Relaxed structures from a DFT study of an O vacancy near the interface of amorphous Hf0.5Zr0.5O2 on amorphous SiO2

They can include metastable forms and reference structures, such as a clean host or a free molecule. Learned potentials proposed many of the starting structures, and made any amorphous part.

A periodic cell (Hf20O149Si35Zr20, charge +1, net moment 1 μB), relaxed in HSE06:
224
Lattice="11 0 0 0 11 0 0 0 24.4819" pbc="T T T"
O 7.231 3.797 0.13
Hf 7.994 7.433 0.06
Si 8.154 2.453 0.226
Zr 3.339 10.76 0.289
O 1.384 3.087 0.454
O 0.959 8.708 0.524
O 7.175 1.327 0.947
Hf 4.342 7.597 0.956
O 9.465 2.86 1.136
O 6.232 8.081 1.177
O 9.167 8.842 1.166
Hf 10.846 10.277 1.206
O 1.595 0.362 1.331
Zr 0.043 4.47 1.299
Zr 7.407 10.172 1.43
O 8.494 6.291 1.786
O 9.225 0.252 1.989
O 4.007 0.914 1.953
O 3.485 9.306 1.989
Zr 2.264 2.167 2.198
O 0.287 6.25 2.38
O 3.363 6.73 2.512
O 4.203 3.342 2.57
Hf 5.718 1.931 2.749
O 1.595 4.092 2.79
O 0.16 9.08 2.928
O 5.983 10.767 2.903
O 7.429 3.011 3.024
Zr 9.449 7.833 2.992
O 7.814 9.034 3.145
O 0.328 1.855 3.198
Hf 9.278 1.943 3.157
O 9.79 4.192 3.251
Hf 7.827 5.016 3.277
Hf 1.661 7.729 3.32
Zr 3.882 5.054 3.646
Zr 3.814 10.523 3.6
O 5.895 5.47 3.685
O 2.557 1.097 4.056
O 8.175 0.579 4.342
Zr 0.277 5.111 4.374
O 8.378 6.623 4.431
O 5.242 1.673 4.629
O 10.902 7.234 4.565
O 2.761 8.864 4.576
O 2.125 6.048 4.652
Zr 6.916 9.851 4.724
Hf 1.026 1.83 5.186
O 4.889 10.09 5.203
O 9.909 2.242 5.316
O 3.861 3.914 5.367
O 7.571 4.365 5.477
O 6.173 8.051 5.528
O 1.269 3.814 5.587
O 4.386 6.312 5.636
O 8.902 9.152 5.569
O 0.242 0.047 5.821
Zr 6.428 6.115 5.814
Zr 9.145 0.276 6.104
O 10.092 5.245 6.088
Zr 9.662 7.372 6.208
Hf 4.134 8.394 6.171
Hf 4.415 2.211 6.378
Zr 8.979 3.576 6.646
Hf 2.715 5.189 6.597
O 2.434 1.649 6.739
O 8.089 1.689 7.127
O 7.977 6.673 7.139
O 0.343 8.025 7.213
O 2.731 9.76 7.394
O 4.986 0.545 7.525
O 3.128 7.03 7.515
Zr 0.746 10.022 7.46
O 5.795 2.982 7.694
O 5.063 8.781 7.949
O 9.671 10.431 7.91
O 0.002 3.045 8.023
O 3.348 3.755 8
O 1.2 5.501 8.026
O 5.752 5.789 8.164
Zr 6.635 1.204 8.506
Zr 1.812 2.253 8.628
O 8.723 4.189 8.586
Hf 1.63 7.38 8.836
O 0.846 0.485 8.858
Hf 7.753 6.053 9.046
Hf 4.001 10.334 8.975
Hf 5.006 4.094 9.336
Zr 10.79 4.63 9.275
O 9.738 6.47 9.362
Hf 4.861 7.391 9.395
O 3.396 1.294 9.536
O 0.4 8.932 9.605
O 3.149 8.513 9.689
O 6.053 10.506 9.687
O 8.405 1.307 9.767
O 6.897 7.652 9.836
Zr 9.98 10.911 9.879
O 3.765 5.809 10.024
O 5.941 2.302 10.155
O 6.796 4.711 10.304
O 1.341 3.538 10.358
O 1.058 6.263 10.532
Hf 7.955 3.063 10.74
O 9.028 9.296 10.742
O 9.831 3.764 11.005
Zr 10.392 7.694 10.977
O 3.914 3.644 11.101
Zr 7.008 9.374 11.103
O 10.778 0.939 11.292
O 5.07 8.327 11.342
O 3.841 10.583 11.33
Hf 4.131 1.661 11.491
Hf 2.555 5.094 11.563
Hf 0.245 2.66 12.019
O 8.951 6.655 11.984
O 7.375 10.945 12.202
Si 4.148 9.307 12.272
O 2.328 1.876 12.438
O 7.809 2.5 12.573
O 0.368 7.844 12.652
O 5.414 1.548 12.949
Si 6.986 1.21 13.125
O 1.026 4.373 13.075
O 3.466 5.912 13.106
O 7.256 8.21 13.068
O 2.924 8.711 13.128
Si 8.395 7.064 13.42
O 5.238 9.743 13.429
O 0.306 1.95 13.891
Si 1.817 1.425 13.952
O 1.921 10.853 14.093
Si 0.068 7.604 14.216
Si 6.153 8.674 14.225
O 7.721 5.88 14.276
O 9.648 4.185 14.371
O 9.467 7.815 14.376
Si 0.243 4.573 14.544
Si 4.315 6.048 14.47
O 5.339 7.324 14.48
Si 2.302 9.364 14.492
O 7.413 0.903 14.646
O 5.067 4.625 14.689
O 0.432 6.151 14.774
O 2.797 2.13 14.995
O 0.972 8.648 15.031
Si 8.407 4.779 15.259
O 7.031 9.385 15.372
O 3.389 9.34 15.682
O 7.221 3.818 15.83
Si 7.646 10.852 15.827
O 0.708 3.866 15.911
O 3.489 6.304 15.854
Si 5.605 3.914 16.052
O 4.944 2.462 16.349
O 9.188 10.914 16.335
Si 3.403 1.996 16.488
O 9.126 5.457 16.534
O 3.125 0.519 17.047
O 0.304 1.409 16.958
O 6.793 0.276 17.117
Si 0.893 2.926 17.21
Si 3.369 9.944 17.186
O 5.081 4.818 17.305
Si 4.235 6.21 17.301
O 2.494 2.919 17.459
O 5.371 7.337 17.535
Si 10.012 0.612 17.557
O 4.771 9.82 17.901
Si 8.943 5.672 18.12
O 2.375 9.075 18.113
Si 6.193 10.378 18.295
O 9.18 1.742 18.392
O 7.661 6.548 18.379
O 3.141 6.493 18.453
O 0.157 3.458 18.552
O 7.059 9.049 18.618
O 10.223 6.43 18.719
Si 6.481 7.537 18.695
O 10.356 10.474 18.662
O 8.69 4.263 18.855
Si 9.707 3.066 19.174
Si 2.614 7.862 19.175
O 6.072 0.297 19.59
O 1.238 7.539 19.881
Si 10.713 7.135 20.077
O 5.929 7.168 20.172
Si 9.933 10.116 20.191
O 3.634 8.34 20.352
O 9.902 8.512 20.38
O 8.482 10.707 20.579
Si 7.098 0.502 20.797
O 9.757 2.877 20.794
O 7.32 2.078 20.949
Si 4.758 7.553 21.215
O 0.015 10.816 21.181
O 10.578 6.083 21.315
Si 8.459 2.86 21.766
O 4.059 6.243 21.857
O 7.887 4.325 22.116
O 6.351 10.995 22.12
O 5.422 8.528 22.349
Si 0.545 0.261 22.628
O 1.139 1.782 22.587
O 1.157 7.427 22.76
O 2.73 4.045 22.873
O 5.302 4.174 22.869
Si 10.809 6.473 22.877
Si 3.98 5.107 23.024
O 1.823 10.21 23.003
Si 6.115 9.777 23.107
O 8.675 2.108 23.203
Si 6.79 4.632 23.269
O 9.535 7.288 23.369
Si 2.148 2.668 23.515
O 6.812 6.182 23.609
Si 1.723 8.638 23.614
O 7.512 9.377 23.847
O 10.536 10.976 23.829
O 3.281 1.636 24.025
O 0.013 5.289 23.985
O 3.301 8.605 23.997
O 3.987 5.895 24.438
O 5.296 10.345 24.398

A periodic cell (Hf20O149Si35Zr20), relaxed in HSE06:
224
Lattice="11 0 0 0 11 0 0 0 24.4819" pbc="T T T"
O 7.267 3.846 0.13
Hf 8.018 7.463 0.144
Si 8.169 2.489 0.232
Zr 3.352 10.787 0.275
O 1.462 3.114 0.455
O 0.95 8.724 0.539
O 7.171 1.376 0.947
Hf 4.332 7.611 0.963
O 9.489 2.882 1.124
O 6.213 8.089 1.167
O 9.134 8.904 1.248
Hf 10.843 10.303 1.223
O 1.605 0.383 1.299
Zr 0.099 4.485 1.302
Zr 7.376 10.235 1.441
O 4.003 0.953 1.927
O 8.502 6.393 1.879
O 9.222 0.293 1.972
O 3.493 9.327 1.965
Zr 2.282 2.177 2.217
O 0.453 6.199 2.331
O 3.378 6.746 2.525
O 4.223 3.369 2.581
Hf 5.729 1.972 2.776
O 1.638 4.057 2.849
O 5.929 10.841 2.914
O 7.441 3.06 3.01
O 0.152 9.123 2.957
O 0.334 1.85 3.171
Hf 9.279 1.976 3.152
O 9.815 4.238 3.223
Zr 9.333 8.061 3.186
O 7.663 9.12 3.155
Hf 7.852 5.064 3.289
Hf 1.623 7.718 3.302
Zr 3.804 10.525 3.581
Zr 3.899 5.079 3.665
O 5.911 5.495 3.686
O 2.573 1.108 4.051
O 8.171 0.633 4.297
Zr 0.314 5.099 4.366
O 8.313 6.643 4.504
O 10.893 7.189 4.523
O 2.762 8.855 4.552
O 5.283 1.718 4.663
O 2.139 6.057 4.676
Zr 6.835 9.953 4.807
Hf 1.016 1.836 5.165
O 4.818 10.143 5.241
O 9.919 2.286 5.275
O 9.05 9.068 5.315
O 3.857 3.917 5.373
O 7.573 4.381 5.495
O 1.272 3.819 5.618
O 4.407 6.317 5.634
O 6.159 8.109 5.565
O 0.251 0.037 5.725
Zr 6.456 6.16 5.804
Zr 9.094 0.282 6.08
O 10.109 5.263 6.079
Zr 9.68 7.345 6.219
Hf 4.119 8.397 6.174
Hf 4.404 2.214 6.387
Zr 8.992 3.583 6.63
Hf 2.721 5.181 6.605
O 2.411 1.629 6.725
O 8.165 1.734 7.142
O 7.988 6.708 7.169
O 0.372 8.004 7.194
Zr 0.752 10.019 7.336
O 2.73 9.711 7.399
O 3.141 7.011 7.529
O 4.903 0.544 7.56
O 5.825 2.933 7.676
O 9.695 10.333 7.84
O 0.008 3.039 8.028
O 3.363 3.712 7.991
O 1.21 5.49 8.041
O 5.049 8.756 7.965
O 5.764 5.757 8.171
Zr 6.668 1.091 8.391
Zr 1.803 2.22 8.609
O 8.74 4.182 8.579
O 0.836 0.444 8.769
Hf 1.626 7.384 8.832
Hf 3.985 10.309 8.99
Hf 7.751 6.015 9.052
Hf 5.033 4.035 9.322
Zr 10.794 4.612 9.281
O 9.736 6.447 9.382
Hf 4.855 7.359 9.394
O 3.34 1.253 9.564
O 0.384 8.909 9.623
O 8.399 1.202 9.73
O 3.14 8.481 9.713
O 6.038 10.457 9.678
Zr 10.012 10.829 9.809
O 6.886 7.598 9.865
O 3.774 5.769 10.023
O 5.931 2.228 10.13
O 6.811 4.641 10.292
O 1.351 3.524 10.359
O 1.064 6.252 10.539
Hf 7.952 2.966 10.682
O 9.023 9.26 10.729
O 9.825 3.698 10.982
Zr 10.393 7.668 10.985
O 3.929 3.612 11.095
Zr 7.007 9.35 11.074
O 10.809 0.904 11.205
O 3.843 10.558 11.347
O 5.069 8.301 11.359
Hf 4.157 1.637 11.474
Hf 2.561 5.061 11.538
Hf 0.25 2.609 11.985
O 8.966 6.628 12.02
O 7.347 10.895 12.218
Si 4.149 9.282 12.284
O 2.342 1.853 12.433
O 7.825 2.444 12.534
O 0.364 7.862 12.664
O 5.417 1.536 12.963
Si 6.985 1.181 13.117
O 0.998 4.338 13.06
O 3.454 5.88 13.104
O 7.253 8.193 13.077
O 2.926 8.682 13.145
Si 8.396 7.059 13.441
O 5.217 9.725 13.459
Si 1.821 1.403 13.937
O 0.3 1.896 13.862
O 1.942 10.834 14.111
Si 0.064 7.6 14.219
Si 6.148 8.655 14.226
O 7.718 5.886 14.313
O 9.626 4.165 14.383
O 9.466 7.818 14.397
Si 0.224 4.556 14.518
Si 4.302 6.032 14.463
O 5.331 7.303 14.482
Si 2.31 9.341 14.506
O 7.423 0.891 14.642
O 5.059 4.613 14.697
O 0.416 6.134 14.753
O 2.78 2.126 14.994
O 0.98 8.625 15.05
Si 8.401 4.772 15.278
O 7.022 9.368 15.38
O 3.39 9.32 15.707
Si 7.629 10.839 15.825
O 7.211 3.816 15.853
O 0.698 3.853 15.889
O 3.476 6.293 15.85
Si 5.594 3.913 16.064
O 4.924 2.465 16.365
O 9.165 10.899 16.355
Si 3.383 1.993 16.485
O 9.135 5.439 16.552
O 3.109 0.515 17.044
O 0.281 1.41 16.951
O 6.759 0.277 17.101
Si 0.871 2.926 17.195
Si 3.356 9.943 17.2
O 5.072 4.827 17.313
Si 4.223 6.217 17.296
O 2.471 2.913 17.457
O 5.352 7.353 17.527
Si 9.994 0.614 17.56
O 4.745 9.835 17.944
Si 8.93 5.677 18.131
O 2.355 9.079 18.127
Si 6.18 10.392 18.299
O 9.159 1.749 18.388
O 7.641 6.556 18.354
O 0.132 3.468 18.532
O 3.131 6.5 18.452
O 7.052 9.061 18.605
O 10.196 6.442 18.746
Si 6.468 7.551 18.683
O 10.359 10.491 18.671
O 8.668 4.272 18.873
Si 9.69 3.072 19.172
Si 2.603 7.863 19.185
O 6.082 0.318 19.59
O 1.231 7.527 19.891
Si 10.7 7.149 20.1
O 5.926 7.19 20.163
Si 9.937 10.14 20.203
O 3.628 8.347 20.354
O 9.906 8.537 20.392
O 8.484 10.728 20.578
Si 7.1 0.52 20.804
O 9.755 2.88 20.789
O 7.318 2.097 20.954
Si 4.762 7.573 21.218
O 0.015 10.846 21.187
O 10.551 6.114 21.344
Si 8.46 2.881 21.77
O 4.07 6.257 21.849
O 6.362 0 22.123
O 7.903 4.354 22.107
O 5.43 8.549 22.344
Si 0.539 0.28 22.644
O 1.124 1.805 22.603
O 2.759 4.05 22.843
O 1.159 7.442 22.772
O 5.336 4.215 22.873
Si 10.806 6.495 22.908
Si 3.996 5.123 23.02
O 1.811 10.223 23.004
Si 6.136 9.783 23.12
O 8.673 2.13 23.203
Si 6.823 4.682 23.274
O 9.56 7.324 23.437
Si 2.18 2.677 23.498
O 6.861 6.228 23.617
Si 1.717 8.656 23.63
O 10.522 10.984 23.834
O 3.319 1.622 23.933
O 7.529 9.394 23.864
O 0.022 5.283 23.975
O 3.299 8.626 23.991
O 3.981 5.909 24.43
O 5.319 10.364 24.405

A periodic cell (Hf20O149Si35Zr20, charge -1, net moment 1 μB), relaxed in HSE06:
224
Lattice="11 0 0 0 11 0 0 0 24.4819" pbc="T T T"
O 7.248 3.779 0.124
Hf 7.979 7.44 0.085
Si 8.184 2.443 0.239
Zr 3.351 10.776 0.288
O 1.407 3.073 0.466
O 0.968 8.705 0.544
O 7.205 1.311 0.926
Hf 4.34 7.61 0.961
O 9.488 2.848 1.149
O 6.234 8.098 1.186
O 9.17 8.832 1.173
Hf 10.854 10.271 1.245
O 1.588 0.373 1.33
Zr 0.03 4.453 1.323
Zr 7.445 10.193 1.482
O 8.454 6.278 1.791
O 4 0.938 1.948
O 3.563 9.34 1.936
O 9.241 0.256 2.021
Zr 2.234 2.16 2.267
O 0.225 6.248 2.372
O 3.33 6.737 2.486
O 4.168 3.351 2.6
Hf 5.704 1.948 2.774
O 1.535 4.082 2.776
O 0.154 9.066 2.942
O 6.022 10.801 2.905
O 7.429 3.002 3.03
Zr 9.46 7.782 2.989
Hf 9.281 1.935 3.239
O 7.883 9.06 3.205
O 0.323 1.828 3.269
O 9.767 4.172 3.268
Hf 7.799 5.02 3.331
Hf 1.631 7.687 3.343
Zr 3.83 10.517 3.595
Zr 3.884 5.08 3.665
O 5.875 5.497 3.662
O 2.546 1.061 4.069
O 8.232 0.573 4.402
Zr 0.231 5.066 4.426
O 8.41 6.628 4.428
O 2.793 8.862 4.477
O 5.269 1.71 4.643
O 2.088 6.03 4.631
O 10.895 7.219 4.582
Zr 6.958 9.855 4.797
O 4.916 10.096 5.176
Hf 1.036 1.787 5.275
O 9.898 2.263 5.388
O 3.907 3.959 5.381
O 7.505 4.383 5.485
O 1.28 3.801 5.583
O 4.33 6.37 5.58
O 6.188 8.053 5.573
O 8.909 9.172 5.765
Zr 6.362 6.132 5.9
O 0.241 0.066 5.982
O 10.05 5.199 6.107
Zr 9.12 0.295 6.245
Zr 9.684 7.346 6.249
Hf 4.091 8.451 6.175
Hf 4.513 2.264 6.442
Hf 2.725 5.204 6.595
O 2.52 1.736 6.722
Zr 8.847 3.534 6.708
O 7.995 1.685 7.147
O 7.964 6.698 7.127
O 2.701 9.718 7.136
O 0.369 7.987 7.213
O 4.977 0.582 7.507
O 3.164 7.013 7.551
Zr 0.739 9.978 7.646
O 5.81 3.056 7.799
O 4.985 8.917 7.941
O 3.348 3.825 8.008
O 1.175 5.458 7.977
O 0.02 2.942 8.095
O 5.721 5.871 8.1
O 9.852 10.695 8.132
Zr 1.895 2.288 8.645
O 8.699 4.276 8.603
Zr 6.554 1.139 8.777
O 1.656 0.283 8.884
Hf 1.617 7.293 8.864
Hf 3.718 10.5 8.854
Hf 7.722 6.181 9.044
Zr 10.769 4.613 9.266
O 9.727 6.508 9.315
Hf 4.76 7.502 9.341
Hf 4.969 4.132 9.391
O 3.63 1.601 9.538
O 3.038 8.612 9.596
O 0.408 8.813 9.579
O 8.37 1.734 9.741
O 6.814 7.787 9.753
O 5.597 10.736 9.924
O 3.683 5.881 10.026
Zr 9.392 10.981 10.035
O 5.971 2.464 10.324
O 6.718 4.911 10.307
O 1.374 3.535 10.358
O 1.005 6.182 10.512
Hf 7.922 3.316 10.803
O 8.994 9.163 10.871
O 9.879 3.86 11.024
Zr 10.377 7.692 10.966
Zr 6.905 9.496 10.985
O 10.669 0.991 11.156
O 3.928 3.718 11.213
O 4.92 8.394 11.272
Hf 4.194 1.674 11.506
O 3.554 10.684 11.475
Hf 2.525 5.1 11.586
O 7.627 0.079 12.047
Hf 0.248 2.626 11.951
O 8.954 6.537 11.952
Si 4.065 9.38 12.245
O 2.33 1.918 12.446
O 7.859 2.633 12.622
O 0.428 7.755 12.636
O 5.529 1.491 12.93
Si 7.122 1.253 13.046
O 7.253 8.186 12.969
O 0.986 4.372 13.084
O 3.403 5.95 13.145
O 2.954 8.712 13.211
Si 8.381 7.046 13.343
O 5.294 9.782 13.302
Si 1.793 1.431 13.925
O 0.277 1.937 13.852
Si 6.171 8.684 14.105
O 1.872 10.861 14.123
Si 0.068 7.573 14.185
O 7.685 5.904 14.255
O 9.463 7.802 14.294
O 9.611 4.203 14.419
O 5.317 7.377 14.44
Si 0.212 4.568 14.534
Si 4.291 6.108 14.465
Si 2.267 9.376 14.519
O 7.548 0.876 14.564
O 5.043 4.681 14.701
O 0.404 6.14 14.82
O 2.763 2.108 15.01
O 0.936 8.636 15.027
Si 8.367 4.828 15.258
O 7.051 9.373 15.276
O 3.333 9.374 15.737
O 7.195 3.854 15.841
Si 7.665 10.825 15.75
O 0.672 3.846 15.906
O 3.509 6.374 15.88
Si 5.582 3.952 16.047
O 4.926 2.496 16.333
O 9.177 10.861 16.363
Si 3.393 2.014 16.486
O 9.036 5.551 16.542
O 6.738 0.253 16.996
O 0.298 1.385 16.955
O 3.179 0.555 17.118
Si 0.876 2.911 17.194
Si 3.363 9.973 17.231
O 5.059 4.83 17.322
Si 4.282 6.26 17.302
O 2.475 2.932 17.456
O 5.487 7.322 17.492
Si 10.011 0.582 17.555
O 4.772 9.781 17.934
Si 8.946 5.677 18.139
O 2.361 9.143 18.191
Si 6.205 10.389 18.229
O 9.168 1.709 18.389
O 0.146 3.427 18.546
O 3.229 6.59 18.481
O 7.725 6.577 18.565
O 7.102 9.082 18.573
O 10.268 6.375 18.727
Si 6.519 7.574 18.707
O 10.386 10.464 18.67
O 8.681 4.235 18.808
Si 9.693 3.043 19.157
Si 2.627 7.912 19.223
O 6.134 0.347 19.501
O 1.256 7.503 19.889
Si 10.729 7.105 20.084
O 5.889 7.256 20.159
Si 9.952 10.099 20.194
O 3.599 8.389 20.44
O 9.922 8.492 20.363
O 8.497 10.688 20.563
Si 7.111 0.483 20.759
O 9.744 2.875 20.778
O 7.325 2.052 20.971
Si 4.744 7.571 21.249
O 0.012 10.803 21.2
O 10.58 6.071 21.33
Si 8.463 2.852 21.774
O 4.067 6.225 21.838
O 6.329 10.922 22.033
O 7.877 4.314 22.108
O 5.438 8.486 22.404
O 1.112 1.782 22.604
Si 0.533 0.255 22.656
O 1.135 7.437 22.77
O 2.729 4.039 22.868
O 5.305 4.168 22.877
Si 10.797 6.467 22.899
Si 3.979 5.101 23.025
O 1.812 10.207 23.012
Si 6.126 9.774 23.111
O 8.711 2.114 23.206
Si 6.795 4.623 23.28
O 9.515 7.276 23.373
Si 2.149 2.66 23.523
O 6.819 6.171 23.618
Si 1.719 8.639 23.629
O 10.523 10.955 23.85
O 7.519 9.396 23.858
O 3.299 1.617 23.954
O 0.013 5.277 23.988
O 3.298 8.597 23.984
O 3.987 5.901 24.425
O 5.286 10.383 24.351

A periodic cell (Hf20O149Si35Zr20, charge -2), relaxed in HSE06:
224
Lattice="11 0 0 0 11 0 0 0 24.4819" pbc="T T T"
O 7.263 3.799 0.101
Hf 7.989 7.45 0.112
Si 8.194 2.461 0.234
Zr 3.36 10.78 0.292
O 1.441 3.082 0.462
O 0.993 8.706 0.538
O 7.214 1.334 0.925
Hf 4.338 7.61 0.971
O 9.502 2.87 1.127
O 6.229 8.081 1.182
O 9.19 8.836 1.179
Hf 10.867 10.266 1.24
O 1.593 0.382 1.307
Zr 0.058 4.466 1.327
Zr 7.471 10.223 1.51
O 8.452 6.31 1.815
O 4.001 0.946 1.939
O 3.57 9.341 1.927
O 9.269 0.277 1.983
Zr 2.247 2.158 2.275
O 0.272 6.246 2.345
O 3.331 6.732 2.489
O 4.18 3.351 2.604
Hf 5.719 1.947 2.783
O 1.563 4.081 2.784
O 0.168 9.079 2.946
O 6.004 10.816 2.889
O 7.429 3.031 3.005
Zr 9.436 7.837 3.039
O 0.336 1.837 3.249
Hf 9.282 1.956 3.227
O 9.777 4.2 3.24
O 7.901 9.112 3.204
Hf 7.801 5.035 3.335
Hf 1.623 7.677 3.342
Zr 3.852 10.51 3.599
Zr 3.882 5.076 3.672
O 5.872 5.506 3.664
O 2.553 1.051 4.065
O 8.217 0.622 4.326
Zr 0.24 5.053 4.428
O 8.383 6.634 4.449
O 2.812 8.846 4.468
O 5.274 1.716 4.649
O 2.091 6.026 4.64
O 10.896 7.194 4.564
Zr 6.956 9.883 4.855
O 4.894 10.119 5.214
Hf 1.017 1.774 5.255
O 9.896 2.301 5.345
O 3.896 3.952 5.384
O 7.509 4.381 5.481
O 1.281 3.797 5.593
O 4.33 6.356 5.592
O 6.172 8.055 5.612
O 8.972 9.113 5.669
O 0.239 0.043 5.913
Zr 6.367 6.136 5.897
O 10.056 5.193 6.097
Zr 9.037 0.296 6.221
Zr 9.678 7.341 6.243
Hf 4.097 8.445 6.177
Hf 4.495 2.255 6.436
Hf 2.72 5.199 6.601
O 2.496 1.732 6.714
Zr 8.861 3.535 6.699
O 7.965 6.691 7.14
O 2.693 9.697 7.143
O 7.992 1.725 7.161
O 0.373 7.986 7.207
O 4.92 0.589 7.533
O 3.162 7.007 7.563
Zr 0.717 9.988 7.566
O 5.789 3.045 7.792
O 3.333 3.816 8.015
O 1.165 5.463 7.985
O 4.97 8.914 7.962
O 0.005 2.95 8.101
O 5.717 5.86 8.116
O 9.834 10.674 8.09
Zr 1.876 2.275 8.631
O 8.698 4.271 8.614
Zr 6.56 1.103 8.739
O 1.618 0.272 8.849
Hf 1.599 7.313 8.852
Hf 3.689 10.489 8.859
Hf 7.713 6.164 9.049
Zr 10.763 4.616 9.272
O 9.716 6.503 9.338
Hf 4.969 4.119 9.385
Hf 4.754 7.497 9.352
O 3.576 1.579 9.559
O 3.026 8.599 9.62
O 0.38 8.819 9.581
O 8.366 1.696 9.739
O 6.807 7.767 9.774
O 5.587 10.729 9.919
O 3.694 5.866 10.04
Zr 9.416 10.948 9.991
O 5.957 2.436 10.305
O 6.717 4.884 10.314
O 1.366 3.537 10.363
O 1.009 6.192 10.515
Hf 7.918 3.282 10.783
O 8.994 9.164 10.892
O 9.869 3.847 11.03
Zr 10.376 7.694 10.969
Zr 6.913 9.506 10.974
O 10.665 0.983 11.14
O 3.925 3.704 11.214
O 4.919 8.393 11.291
Hf 4.192 1.664 11.501
O 3.547 10.677 11.498
Hf 2.525 5.092 11.572
Hf 0.241 2.613 11.94
O 8.96 6.54 11.979
O 7.569 0.052 12.103
Si 4.059 9.372 12.261
O 2.325 1.909 12.448
O 7.847 2.618 12.616
O 0.418 7.772 12.65
O 5.503 1.512 12.959
O 7.244 8.187 12.988
Si 7.093 1.257 13.067
O 0.974 4.364 13.083
O 3.397 5.938 13.149
O 2.939 8.698 13.22
O 5.258 9.779 13.347
Si 8.376 7.054 13.359
Si 1.785 1.423 13.921
O 0.27 1.927 13.851
Si 6.16 8.686 14.117
O 1.861 10.852 14.136
Si 0.057 7.576 14.194
O 7.682 5.909 14.274
O 9.454 7.81 14.319
O 9.603 4.192 14.43
Si 0.204 4.564 14.526
Si 4.285 6.103 14.464
O 5.314 7.369 14.455
Si 2.258 9.367 14.526
O 7.523 0.903 14.594
O 5.041 4.678 14.707
O 0.389 6.136 14.818
O 2.755 2.096 15.013
O 0.932 8.627 15.047
Si 8.365 4.828 15.266
O 7.039 9.381 15.29
O 3.325 9.37 15.745
Si 7.654 10.833 15.76
O 0.674 3.847 15.901
O 7.193 3.856 15.855
O 3.504 6.366 15.883
Si 5.579 3.949 16.051
O 4.924 2.493 16.334
O 9.172 10.863 16.361
Si 3.392 2.009 16.484
O 9.039 5.548 16.55
O 0.299 1.385 16.948
O 6.742 0.256 17.021
O 3.186 0.554 17.128
Si 0.878 2.911 17.186
Si 3.363 9.971 17.235
O 5.053 4.824 17.329
Si 4.284 6.258 17.302
Si 10.012 0.583 17.549
O 2.476 2.929 17.453
O 5.496 7.313 17.486
O 4.774 9.771 17.934
Si 8.952 5.676 18.145
O 2.36 9.147 18.2
Si 6.204 10.381 18.243
O 9.174 1.711 18.385
O 0.15 3.428 18.539
O 3.237 6.596 18.483
O 7.729 6.572 18.574
O 7.103 9.074 18.579
O 10.273 6.377 18.731
Si 6.52 7.566 18.709
O 10.395 10.466 18.661
O 8.688 4.234 18.814
Si 9.701 3.041 19.157
Si 2.634 7.915 19.23
O 6.126 0.328 19.523
O 1.264 7.494 19.891
Si 10.735 7.107 20.09
O 5.882 7.246 20.154
Si 9.967 10.106 20.189
O 3.606 8.399 20.441
O 9.935 8.499 20.357
O 8.508 10.692 20.548
Si 7.125 0.486 20.764
O 9.76 2.872 20.774
O 7.343 2.058 20.947
O 0.028 10.815 21.186
O 10.577 6.076 21.333
Si 4.751 7.582 21.255
Si 8.473 2.856 21.767
O 4.067 6.241 21.844
O 7.89 4.322 22.084
O 6.367 10.941 22.054
O 5.463 8.508 22.384
O 1.123 1.783 22.602
Si 0.549 0.253 22.651
O 1.138 7.443 22.76
O 2.748 4.037 22.854
O 5.325 4.188 22.852
Si 10.8 6.473 22.906
Si 3.991 5.105 23.024
O 1.827 10.203 22.994
Si 6.146 9.784 23.123
O 8.71 2.117 23.195
Si 6.815 4.645 23.261
O 9.521 7.283 23.381
Si 2.169 2.659 23.52
O 6.846 6.192 23.593
Si 1.737 8.638 23.621
O 10.532 10.941 23.832
O 3.321 1.611 23.924
O 7.53 9.404 23.877
O 0.027 5.276 23.977
O 3.316 8.588 23.967
O 5.287 10.392 24.343
O 3.999 5.894 24.426
